Relaxed point defects in CsCdLiS2 (I-4m2)

Each is one defect in a periodic cell, named by the atoms that it adds and removes. Nearby atoms may have rearranged, and its site needn't be the most stable one. Unless it was free, the lattice is the bulk crystal's, which may come from another functional.

One Cd vacancy (Cd11Cs12Li12S24), relaxed in r2SCAN+rVV10:
59
Lattice="8.4526 -8.4526 0 -2.1132 -10.5658 -7.0603 4.2263 21.1315 0" pbc="T T T"
Cs -2.054 -10.536 -7.052
Cs 6.424 -14.831 -6.966
Cs 6.269 -10.623 -6.993
Cs 2.093 -10.548 -7.031
Cs 2.123 -6.339 -7.044
Cs 2.181 -2.179 -7.024
S 0.113 -8.379 -5.097
S -0.027 -4.178 -4.96
S 8.328 -0.091 -4.972
S 0.007 0.037 -5.006
S 4.176 -0.022 -4.993
S 4.259 -12.772 -4.894
S 4.297 -8.442 -4.946
S 4.223 -4.247 -4.908
S 8.482 -4.203 -4.892
S 4.366 4.245 -4.894
S 4.206 8.511 -4.917
S 9.038 3.818 -4.247
Li 4.135 10.817 -3.778
Cd 2.028 8.551 -3.665
Cd 2.109 -8.408 -3.642
Li -0.012 -2.102 -3.567
Cd 2.09 0.007 -3.553
Li 4.214 2.097 -3.562
Li 4.243 -10.546 -3.529
Cd 6.382 -8.407 -3.529
Li 4.234 -6.349 -3.491
Li 8.49 -6.299 -3.529
Cd 2.04 -4.297 -3.529
Cd 6.344 -4.246 -3.505
Li 4.157 -2.179 -3.529
Li 8.433 -2.122 -3.496
Cd 6.2 -0.136 -3.529
Li 8.122 1.786 -3.529
Cd 2.174 4.29 -3.529
Li 4.274 6.39 -3.529
Cd 6.363 8.479 -3.529
Li 3.998 14.567 -3.529
Cd 6.435 4.144 -3.393
Cd 10.608 8.451 -3.416
Li 8.7 6.251 -3.28
S 10.155 2.701 -2.811
S 2.09 -2.113 -2.15
S 2.133 2.145 -2.166
S 2.129 6.482 -2.164
S 6.244 10.602 -2.164
S 6.374 -6.329 -2.052
S 6.314 -2.161 -2.065
S 6.245 1.991 -2.086
S 6.395 6.322 -2.141
S 10.574 10.639 -2.112
S 6.385 14.768 -2.098
S 10.636 6.456 -1.961
Cs 8.393 12.611 -0.065
Cs 4.184 12.766 -0.092
Cs 4.157 -4.155 -0.034
Cs 8.48 4.289 -0.006
Cs 8.467 8.435 -0.027
Cs 4.224 16.918 -0.014
